Relaxed structures from a DFT study of interstitial Li at the coherent twin boundary on (111) in BN (F-43m)

They can include metastable forms and reference structures, such as a clean host or a free molecule. Learned potentials proposed many of the starting structures, and made any amorphous part.

A guest at one site (B192LiN192, charge +1), relaxed in r2SCAN:
385
Lattice="7.6573 -4.4209 0 0 8.8419 0 0 0 33.382" pbc="T T T"
N 6.38 -2.211 1.536
N 2.551 -0.001 1.536
N 5.104 -0.001 1.536
N 7.656 -0.001 1.536
N 1.275 2.21 1.536
N 3.828 2.21 1.536
N 6.38 2.21 1.536
N 2.551 4.42 1.536
N 5.104 4.42 1.536
N 7.656 4.42 1.536
N 1.275 6.631 1.536
N 3.828 6.631 1.536
B 7.656 -2.948 2.051
B 3.828 -0.737 2.051
B 6.38 -0.737 2.051
B 2.551 1.473 2.051
B 5.104 1.473 2.051
B 7.656 1.473 2.051
B 1.275 3.684 2.051
B 3.828 3.684 2.051
B 6.38 3.684 2.051
B 2.551 5.894 2.051
B 5.104 5.894 2.051
B 1.275 8.104 2.051
N 7.656 -2.948 3.62
N 3.828 -0.737 3.62
N 6.38 -0.737 3.62
N 2.551 1.473 3.62
N 5.104 1.473 3.62
N 7.656 1.473 3.62
N 1.275 3.684 3.62
N 3.828 3.684 3.62
N 6.38 3.683 3.62
N 2.551 5.894 3.62
N 5.104 5.894 3.62
N 1.275 8.104 3.62
B 5.104 -1.474 4.133
B 7.656 -1.474 4.133
B 1.275 0.736 4.134
B 3.828 0.736 4.134
B 6.38 0.736 4.133
B 2.551 2.947 4.134
B 5.104 2.947 4.133
B 7.656 2.947 4.133
B 1.275 5.157 4.133
B 3.828 5.157 4.133
B 6.38 5.157 4.133
B 2.551 7.368 4.133
N 5.104 -1.474 5.705
N 7.656 -1.474 5.705
N 1.275 0.736 5.705
N 3.828 0.736 5.705
N 6.38 0.736 5.705
N 2.551 2.947 5.705
N 5.104 2.947 5.705
N 7.656 2.947 5.705
N 1.275 5.157 5.705
N 3.828 5.157 5.705
N 6.38 5.157 5.705
N 2.551 7.368 5.705
B 6.38 -2.211 6.216
B 2.551 -0.001 6.216
B 5.104 -0.001 6.216
B 7.657 0 6.216
B 1.275 2.21 6.216
B 3.828 2.21 6.216
B 6.38 2.21 6.216
B 2.551 4.421 6.216
B 5.104 4.421 6.216
B 7.656 4.42 6.216
B 1.275 6.631 6.216
B 3.828 6.631 6.216
N 3.828 -2.211 7.79
N 6.38 -2.212 7.79
N 2.551 -0.001 7.791
N 5.105 -0.001 7.79
N 1.275 2.21 7.791
N 3.828 2.21 7.791
N 6.38 2.209 7.79
N 0 4.421 7.79
N 2.551 4.421 7.79
N 5.103 4.421 7.79
N 7.655 4.42 7.79
N 1.275 6.631 7.79
B 7.655 -2.949 8.303
B 3.829 -0.738 8.303
B 6.383 -0.739 8.304
B 2.551 1.473 8.303
B 5.105 1.472 8.303
B 7.656 1.473 8.306
B 1.275 3.685 8.303
B 3.828 3.685 8.303
B 6.378 3.682 8.304
B 2.551 5.897 8.304
B 5.104 5.894 8.306
B 1.274 8.104 8.303
N 7.654 -2.95 9.893
N 3.83 -0.738 9.893
N 6.384 -0.74 9.891
N 2.551 1.473 9.895
N 5.106 1.471 9.893
N 7.656 1.473 9.896
N 1.276 3.686 9.893
N 3.827 3.686 9.893
N 6.376 3.681 9.891
N 2.551 5.899 9.891
N 5.104 5.894 9.896
N 1.272 8.104 9.893
B 3.83 -2.211 10.411
B 6.379 -2.213 10.411
B 2.551 -0.005 10.398
B 5.114 -0.007 10.394
B 1.272 2.212 10.398
B 3.831 2.212 10.398
B 6.381 2.208 10.411
B 0 4.422 10.411
B 2.551 4.432 10.394
B 5.103 4.422 10.411
B 7.646 4.414 10.394
B 1.273 6.631 10.411
N 3.832 -2.208 11.986
N 6.381 -2.216 11.986
N 2.551 -0.017 11.974
N 5.138 -0.02 11.972
N 1.261 2.218 11.974
N 3.842 2.218 11.974
N 6.38 2.205 11.986
N 0.003 4.422 11.986
N 5.099 4.422 11.986
N 7.622 4.401 11.972
N 2.551 4.459 11.972
N 1.271 6.634 11.986
B 5.113 -1.491 12.511
B 7.645 -1.468 12.511
B 1.169 0.675 12.464
B 3.933 0.675 12.464
B 6.399 0.737 12.511
B 7.648 2.93 12.511
B 5.115 2.953 12.511
B 2.551 3.069 12.464
B 1.265 5.173 12.511
B 3.838 5.173 12.511
B 6.361 5.158 12.511
B 2.551 7.355 12.511
Li 2.551 1.473 13.037
N 5.106 -1.477 14.074
N 7.656 -1.474 14.075
N 1.26 0.727 14.087
N 3.843 0.727 14.087
N 6.383 0.736 14.074
N 5.104 2.947 14.075
N 7.654 2.944 14.074
N 2.551 2.964 14.087
N 1.274 5.16 14.074
N 3.829 5.16 14.074
N 6.377 5.157 14.074
N 2.551 7.367 14.075
B 7.642 -2.944 14.609
B 3.831 -0.752 14.609
B 6.379 -0.737 14.605
B 5.118 1.477 14.609
B 7.656 1.473 14.605
B 1.265 3.694 14.609
B 3.838 3.694 14.609
B 6.381 3.684 14.605
B 2.551 5.893 14.605
B 5.104 5.894 14.605
B 1.272 8.09 14.609
B 2.551 1.473 14.732
N 7.654 -2.946 16.163
N 3.827 -0.74 16.163
N 6.379 -0.737 16.16
N 2.551 1.473 16.203
N 5.106 1.475 16.163
N 7.656 1.473 16.16
N 1.273 3.684 16.163
N 3.83 3.684 16.163
N 6.381 3.684 16.16
N 2.551 5.892 16.16
N 5.104 5.894 16.16
N 1.276 8.102 16.163
B 6.377 -2.21 16.692
B 2.551 -0.017 16.707
B 5.105 -0.001 16.692
B 7.653 0.001 16.692
B 1.261 2.218 16.707
B 3.842 2.218 16.707
B 6.383 2.211 16.692
B 2.551 4.422 16.692
B 5.107 4.422 16.692
B 7.655 4.419 16.692
B 1.275 6.627 16.692
B 3.828 6.627 16.692
N 6.379 -2.21 18.244
N 2.551 -0.004 18.249
N 5.104 -0.001 18.243
N 7.655 0 18.244
N 1.272 2.212 18.249
N 3.831 2.212 18.249
N 6.381 2.211 18.244
N 2.551 4.42 18.243
N 5.105 4.421 18.244
N 7.656 4.42 18.243
N 1.275 6.629 18.244
N 3.827 6.629 18.244
B 6.38 -3.684 18.772
B 5.103 -1.475 18.772
B 7.653 -1.472 18.775
B 1.273 0.735 18.775
B 3.83 0.735 18.775
B 6.38 0.737 18.772
B 2.551 2.949 18.775
B 5.107 2.949 18.775
B 1.275 5.157 18.772
B 3.828 5.157 18.772
B 0 7.367 18.772
B 2.551 7.364 18.775
N 6.38 -3.684 20.325
N 5.103 -1.474 20.325
N 7.655 -1.474 20.326
N 1.275 0.736 20.325
N 3.828 0.736 20.325
N 6.38 0.736 20.325
N 2.551 2.947 20.325
N 5.105 2.947 20.326
N 1.275 5.157 20.325
N 3.828 5.157 20.325
N -0.001 7.368 20.325
N 2.551 7.366 20.326
B 7.656 -2.948 20.852
B 3.828 -0.738 20.852
B 6.379 -0.737 20.852
B 2.551 1.473 20.852
B 5.104 1.473 20.852
B 7.656 1.473 20.852
B 1.275 3.684 20.852
B 3.828 3.684 20.852
B 6.381 3.684 20.852
B 2.551 5.893 20.852
B 5.104 5.894 20.852
B 1.275 8.104 20.852
N 7.656 -2.948 22.406
N 3.828 -0.738 22.406
N 6.38 -0.737 22.406
N 2.551 1.473 22.406
N 5.104 1.473 22.406
N 7.656 1.473 22.406
N 1.275 3.684 22.406
N 3.828 3.684 22.406
N 6.38 3.684 22.406
N 2.551 5.894 22.406
N 5.104 5.894 22.406
N 1.275 8.104 22.406
B 6.38 -2.211 22.931
B 2.551 -0.001 22.931
B 5.104 -0.001 22.931
B 7.656 -0.001 22.931
B 1.275 2.21 22.931
B 3.828 2.21 22.931
B 6.38 2.21 22.931
B 2.551 4.42 22.931
B 5.104 4.42 22.931
B 7.656 4.42 22.931
B 1.275 6.631 22.931
B 3.828 6.631 22.931
N 6.38 -2.211 24.486
N 2.551 -0.001 24.486
N 5.104 -0.001 24.486
N 7.656 -0.001 24.486
N 1.275 2.21 24.486
N 3.828 2.21 24.486
N 6.38 2.21 24.486
N 2.551 4.42 24.486
N 5.104 4.42 24.486
N 7.656 4.42 24.486
N 1.275 6.631 24.486
N 3.828 6.631 24.486
B 5.104 -1.474 25.014
B 7.656 -1.474 25.014
B 1.275 0.736 25.014
B 3.828 0.736 25.014
B 6.38 0.736 25.014
B 2.551 2.947 25.014
B 5.104 2.947 25.014
B 7.656 2.947 25.014
B 1.275 5.157 25.014
B 3.828 5.157 25.014
B 6.38 5.157 25.014
B 2.551 7.368 25.014
N 5.104 -1.474 26.585
N 7.656 -1.474 26.585
N 1.275 0.736 26.585
N 3.828 0.736 26.585
N 6.38 0.736 26.585
N 2.551 2.947 26.585
N 5.104 2.947 26.585
N 7.656 2.947 26.585
N 1.275 5.157 26.585
N 3.828 5.157 26.585
N 6.38 5.157 26.585
N 2.551 7.368 26.585
B 6.38 -2.211 27.11
B 2.551 -0.001 27.11
B 5.104 -0.001 27.11
B 7.656 -0.001 27.11
B 1.275 2.21 27.11
B 3.828 2.21 27.11
B 6.38 2.21 27.11
B 2.551 4.42 27.11
B 5.104 4.42 27.11
B 7.656 4.42 27.11
B 1.275 6.631 27.11
B 3.828 6.631 27.11
N 6.38 -2.211 28.669
N 2.551 -0.001 28.669
N 5.104 -0.001 28.669
N 7.656 -0.001 28.669
N 1.275 2.21 28.669
N 3.828 2.21 28.669
N 6.38 2.21 28.669
N 2.551 4.42 28.669
N 5.104 4.42 28.669
N 7.656 4.42 28.669
N 1.275 6.631 28.669
N 3.828 6.631 28.669
B 7.656 -2.948 29.189
B 3.828 -0.737 29.189
B 6.38 -0.737 29.189
B 2.551 1.473 29.189
B 5.104 1.473 29.189
B 7.656 1.473 29.189
B 1.275 3.684 29.189
B 3.828 3.684 29.189
B 6.38 3.684 29.189
B 2.551 5.894 29.189
B 5.104 5.894 29.189
B 1.275 8.104 29.189
N 7.656 -2.948 30.751
N 3.828 -0.737 30.751
N 6.38 -0.737 30.751
N 2.551 1.473 30.751
N 5.104 1.473 30.751
N 7.656 1.473 30.751
N 1.275 3.684 30.751
N 3.828 3.684 30.751
N 6.38 3.684 30.751
N 2.551 5.894 30.751
N 5.104 5.894 30.751
N 1.275 8.104 30.751
B 5.104 -1.474 31.27
B 7.656 -1.474 31.27
B 1.275 0.736 31.27
B 3.828 0.736 31.27
B 6.38 0.736 31.27
B 2.551 2.947 31.27
B 5.104 2.947 31.27
B 7.656 2.947 31.27
B 1.275 5.157 31.27
B 3.828 5.157 31.27
B 6.38 5.157 31.27
B 2.551 7.368 31.27
N 5.104 -1.474 32.834
N 7.656 -1.474 32.834
N 1.275 0.736 32.834
N 3.828 0.736 32.834
N 6.38 0.736 32.834
N 2.551 2.947 32.834
N 5.104 2.947 32.834
N 7.656 2.947 32.834
N 1.275 5.157 32.834
N 3.828 5.157 32.834
N 6.38 5.157 32.834
N 2.551 7.368 32.834
B 6.38 -2.211 33.351
B 2.551 -0.001 33.351
B 5.104 -0.001 33.351
B 7.656 -0.001 33.351
B 1.275 2.21 33.351
B 3.828 2.21 33.351
B 6.38 2.21 33.351
B 2.551 4.42 33.351
B 5.104 4.42 33.351
B 7.656 4.42 33.351
B 1.275 6.631 33.351
B 3.828 6.631 33.351

A guest at one site (B192LiN192, charge +1), relaxed in r2SCAN:
385
Lattice="7.6573 -4.4209 0 0 8.8419 0 0 0 33.382" pbc="T T T"
N 3.83 -2.212 1.546
N 6.381 -2.21 1.543
N 2.553 -0.004 1.543
N 5.102 0.001 1.542
N 7.656 -0.001 1.543
N 1.278 2.209 1.545
N 3.832 2.211 1.543
N 6.383 2.209 1.546
N 2.557 4.42 1.543
N 5.111 4.422 1.541
N 1.278 6.625 1.541
N 0.003 8.838 1.543
B 7.656 -2.951 2.046
B 6.373 -0.732 2.041
B 2.558 1.47 2.046
B 1.278 3.687 2.046
B 3.841 3.689 2.041
B 1.278 8.092 2.041
B 5.106 -2.947 2.059
B 3.829 -0.74 2.059
B 5.107 1.474 2.059
B 6.384 3.681 2.059
B 0 5.893 2.059
B 2.556 5.893 2.059
N 7.645 -2.957 3.623
N 5.107 -2.944 3.635
N 3.826 -0.74 3.635
N 6.349 -0.719 3.621
N 2.568 1.464 3.623
N 5.106 1.477 3.635
N 7.655 1.469 3.635
N 1.278 3.699 3.623
N 3.864 3.702 3.621
N 6.387 3.681 3.635
N 2.558 5.89 3.635
N 1.278 8.065 3.621
B 7.553 -1.414 4.113
B 1.278 0.613 4.113
B 2.66 3.007 4.113
B 5.088 -1.476 4.16
B 3.842 0.729 4.16
B 6.374 0.752 4.16
B 5.125 2.945 4.16
B 7.649 2.93 4.16
B 6.372 5.15 4.16
B 1.278 5.169 4.16
B 3.839 5.173 4.16
B 2.564 7.351 4.16
Li 1.278 2.209 4.685
N 5.104 -1.475 5.723
N 7.644 -1.466 5.735
N 1.278 0.718 5.735
N 3.831 0.735 5.724
N 6.381 0.738 5.723
N 5.11 2.946 5.723
N 2.57 2.955 5.735
N 1.278 5.157 5.724
N 3.832 5.158 5.723
N 6.382 5.156 5.724
N 0.001 7.364 5.723
N 2.555 7.364 5.723
B 3.83 -2.212 6.254
B 6.369 -2.216 6.258
B 2.565 -0.012 6.258
B 5.107 -0.002 6.253
B 7.655 0.013 6.258
B 3.845 2.205 6.258
B 6.383 2.209 6.254
B 2.558 4.434 6.258
B 5.106 4.419 6.253
B 7.649 4.409 6.258
B 1.278 6.631 6.253
B 1.278 2.209 6.38
N 3.83 -2.212 7.808
N 6.381 -2.213 7.811
N 2.556 -0.002 7.811
N 5.108 -0.002 7.808
N 1.278 2.209 7.85
N 3.832 2.207 7.811
N 6.383 2.209 7.808
N 0.002 4.422 7.811
N 2.554 4.422 7.811
N 5.106 4.419 7.808
N 1.278 6.631 7.808
N 0 8.84 7.811
B 3.833 -0.74 8.344
B 6.381 -0.737 8.345
B 5.11 1.471 8.344
B 3.832 3.683 8.345
B 6.38 3.68 8.344
B 0.001 5.897 8.344
B 2.555 5.897 8.344
B 5.103 5.892 8.344
B 1.278 8.102 8.345
B 7.645 -2.957 8.359
B 2.568 1.464 8.359
B 1.278 3.699 8.359
N 7.656 -2.951 9.913
N 1.278 -0.738 9.908
N 3.831 -0.739 9.908
N 6.383 -0.738 9.908
N 2.557 1.47 9.913
N 5.108 1.472 9.908
N 1.278 3.686 9.913
N 3.83 3.683 9.908
N 6.382 3.682 9.908
N 0.002 5.894 9.908
N 2.554 5.894 9.908
N 5.106 5.893 9.908
B 3.83 -2.212 10.44
B 6.38 -2.212 10.442
B 2.555 -0.004 10.442
B 5.107 -0.002 10.44
B 1.278 2.209 10.443
B 3.833 2.209 10.442
B 6.383 2.209 10.44
B 0 4.422 10.442
B 2.556 4.422 10.442
B 5.106 4.419 10.44
B 1.278 6.63 10.44
B 0.001 8.838 10.442
N 3.83 -2.212 11.991
N 6.382 -2.212 11.992
N 2.554 -0.002 11.992
N 5.107 -0.001 11.991
N 1.278 2.209 11.992
N 3.831 2.209 11.992
N 6.383 2.209 11.991
N 0.001 4.42 11.992
N 2.555 4.42 11.992
N 5.107 4.419 11.991
N 1.278 6.63 11.991
N 0.002 8.84 11.992
B 6.382 -3.686 12.519
B 5.106 -1.475 12.519
B 1.278 0.735 12.519
B 3.831 0.735 12.519
B 6.382 0.736 12.519
B 0.001 2.946 12.519
B 2.555 2.946 12.519
B 5.107 2.946 12.519
B 1.278 5.157 12.519
B 3.831 5.157 12.519
B 0.002 7.366 12.519
B 2.554 7.366 12.519
N 6.383 -3.686 14.072
N 2.554 -1.475 14.072
N 5.106 -1.475 14.072
N 1.278 0.735 14.072
N 3.83 0.735 14.072
N 6.383 0.735 14.072
N 0.002 2.946 14.072
N 2.554 2.946 14.072
N 5.107 2.946 14.072
N 1.278 5.156 14.072
N 3.831 5.156 14.072
N 0.002 7.367 14.072
B 5.107 -2.949 14.598
B 1.278 -0.739 14.598
B 3.83 -0.738 14.598
B 6.383 -0.738 14.598
B 0.002 1.472 14.598
B 2.554 1.472 14.598
B 5.107 1.472 14.598
B 1.278 3.683 14.598
B 3.831 3.683 14.598
B 6.383 3.683 14.598
B 0.002 5.893 14.598
B 2.554 5.893 14.598
N 5.107 -2.949 16.153
N 1.278 -0.738 16.153
N 3.83 -0.738 16.153
N 6.383 -0.738 16.153
N 0.002 1.472 16.153
N 2.554 1.472 16.153
N 5.107 1.472 16.153
N 1.278 3.683 16.153
N 3.83 3.683 16.153
N 6.383 3.683 16.153
N 0.002 5.893 16.153
N 2.554 5.893 16.153
B 3.83 -2.212 16.677
B 6.383 -2.212 16.677
B 0.002 -0.001 16.677
B 2.554 -0.001 16.677
B 5.107 -0.001 16.677
B 1.278 2.209 16.677
B 3.83 2.209 16.677
B 6.383 2.209 16.677
B 0.002 4.419 16.677
B 2.554 4.419 16.677
B 5.107 4.419 16.677
B 1.278 6.63 16.677
N 3.83 -2.212 18.235
N 6.383 -2.212 18.235
N 0.002 -0.001 18.235
N 2.554 -0.001 18.235
N 5.107 -0.001 18.235
N 1.278 2.209 18.235
N 3.83 2.209 18.235
N 6.383 2.209 18.235
N 0.002 4.419 18.235
N 2.554 4.419 18.235
N 5.107 4.419 18.235
N 1.278 6.63 18.235
B 6.383 -3.686 18.757
B 2.554 -1.475 18.757
B 5.107 -1.475 18.757
B 1.278 0.735 18.757
B 3.83 0.735 18.757
B 6.383 0.735 18.757
B 0.002 2.946 18.757
B 2.554 2.946 18.757
B 5.107 2.946 18.757
B 1.278 5.156 18.757
B 3.83 5.156 18.757
B 0.002 7.367 18.757
N 6.383 -3.686 20.317
N 2.554 -1.475 20.317
N 5.107 -1.475 20.317
N 1.278 0.735 20.317
N 3.83 0.735 20.317
N 6.383 0.735 20.317
N 0.002 2.946 20.317
N 2.554 2.946 20.317
N 5.107 2.946 20.317
N 1.278 5.156 20.317
N 3.83 5.156 20.317
N 0.002 7.367 20.317
B 5.107 -2.949 20.837
B 1.278 -0.738 20.837
B 3.83 -0.738 20.837
B 6.383 -0.738 20.837
B 0.002 1.472 20.837
B 2.554 1.472 20.837
B 5.107 1.472 20.837
B 1.278 3.683 20.837
B 3.83 3.683 20.837
B 6.383 3.683 20.837
B 0.002 5.893 20.837
B 2.554 5.893 20.837
N 5.107 -2.949 22.399
N 1.278 -0.738 22.399
N 3.83 -0.738 22.399
N 6.383 -0.738 22.399
N 0.002 1.472 22.399
N 2.554 1.472 22.399
N 5.107 1.472 22.399
N 1.278 3.683 22.399
N 3.83 3.683 22.399
N 6.383 3.683 22.399
N 0.002 5.893 22.399
N 2.554 5.893 22.399
B 3.83 -2.212 22.918
B 6.383 -2.212 22.918
B 0.002 -0.001 22.918
B 2.554 -0.001 22.918
B 5.107 -0.001 22.918
B 1.278 2.209 22.918
B 3.83 2.209 22.918
B 6.383 2.209 22.918
B 0.002 4.42 22.918
B 2.554 4.42 22.918
B 5.107 4.42 22.918
B 1.278 6.63 22.918
N 3.83 -2.212 24.482
N 6.383 -2.212 24.482
N 0.002 -0.001 24.482
N 2.554 -0.001 24.482
N 5.107 -0.001 24.482
N 1.278 2.209 24.482
N 3.83 2.209 24.482
N 6.383 2.209 24.482
N 0.002 4.42 24.482
N 2.554 4.42 24.482
N 5.107 4.42 24.482
N 1.278 6.63 24.482
B 6.383 -3.686 25.003
B 2.554 -1.475 25.003
B 5.107 -1.475 25.003
B 1.278 0.735 25.003
B 3.83 0.735 25.003
B 6.383 0.735 25.003
B 0.002 2.946 25.003
B 2.554 2.946 25.003
B 5.107 2.946 25.003
B 1.278 5.156 25.003
B 3.83 5.156 25.003
B 0.002 7.367 25.003
N 6.383 -3.686 26.582
N 2.554 -1.475 26.582
N 5.107 -1.475 26.582
N 1.278 0.735 26.582
N 3.83 0.735 26.582
N 6.383 0.735 26.582
N 0.002 2.946 26.582
N 2.554 2.946 26.582
N 5.107 2.946 26.582
N 1.278 5.156 26.582
N 3.83 5.156 26.582
N 0.002 7.367 26.582
B 3.83 -2.212 27.1
B 6.383 -2.212 27.1
B 0.002 -0.001 27.1
B 2.554 -0.001 27.1
B 5.107 -0.001 27.1
B 1.278 2.209 27.1
B 3.83 2.209 27.1
B 6.383 2.209 27.1
B 0.002 4.419 27.1
B 2.554 4.419 27.1
B 5.107 4.419 27.1
B 1.278 6.63 27.1
N 3.83 -2.212 28.668
N 6.383 -2.212 28.668
N 0.002 -0.001 28.668
N 2.554 -0.001 28.668
N 5.107 -0.001 28.668
N 1.278 2.209 28.668
N 3.83 2.209 28.668
N 6.383 2.209 28.668
N 0.002 4.419 28.668
N 2.554 4.419 28.668
N 5.107 4.419 28.668
N 1.278 6.63 28.668
B 5.107 -2.949 29.182
B 1.278 -0.738 29.182
B 3.83 -0.738 29.182
B 6.383 -0.738 29.182
B 0.002 1.472 29.181
B 2.554 1.472 29.181
B 5.107 1.472 29.182
B 1.278 3.683 29.181
B 3.83 3.683 29.182
B 6.383 3.683 29.182
B 0.002 5.893 29.182
B 2.554 5.893 29.182
N 5.107 -2.949 30.753
N 1.278 -0.738 30.754
N 3.83 -0.738 30.753
N 6.383 -0.738 30.754
N 0.002 1.472 30.753
N 2.554 1.472 30.753
N 5.106 1.472 30.753
N 1.278 3.682 30.753
N 3.831 3.683 30.754
N 6.383 3.683 30.753
N 0.002 5.893 30.753
N 2.554 5.893 30.753
B 6.383 -3.685 31.264
B 2.554 -1.476 31.265
B 5.106 -1.475 31.265
B 1.278 0.735 31.264
B 3.83 0.736 31.264
B 6.383 0.736 31.265
B 0.002 2.946 31.264
B 2.554 2.946 31.264
B 5.107 2.946 31.265
B 1.278 5.156 31.264
B 3.831 5.156 31.265
B 0.002 7.366 31.265
N 6.384 -3.685 32.838
N 5.106 -1.475 32.839
N 1.278 0.735 32.839
N 3.83 0.736 32.838
N 6.382 0.736 32.839
N 0.002 2.946 32.839
N 2.554 2.946 32.839
N 5.107 2.946 32.839
N 1.278 5.155 32.838
N 3.831 5.157 32.839
N 0.002 7.366 32.839
N 2.554 7.366 32.839
B 6.382 -2.211 33.348
B 2.554 -0.003 33.348
B 5.104 0 33.348
B 1.278 2.209 33.348
B 3.831 2.209 33.348
B 0.001 4.42 33.348
B 2.555 4.42 33.348
B 5.109 4.421 33.348
B 1.278 6.627 33.348
B 0.002 8.839 33.348
B 3.83 -2.212 33.351
B 6.383 2.209 33.351
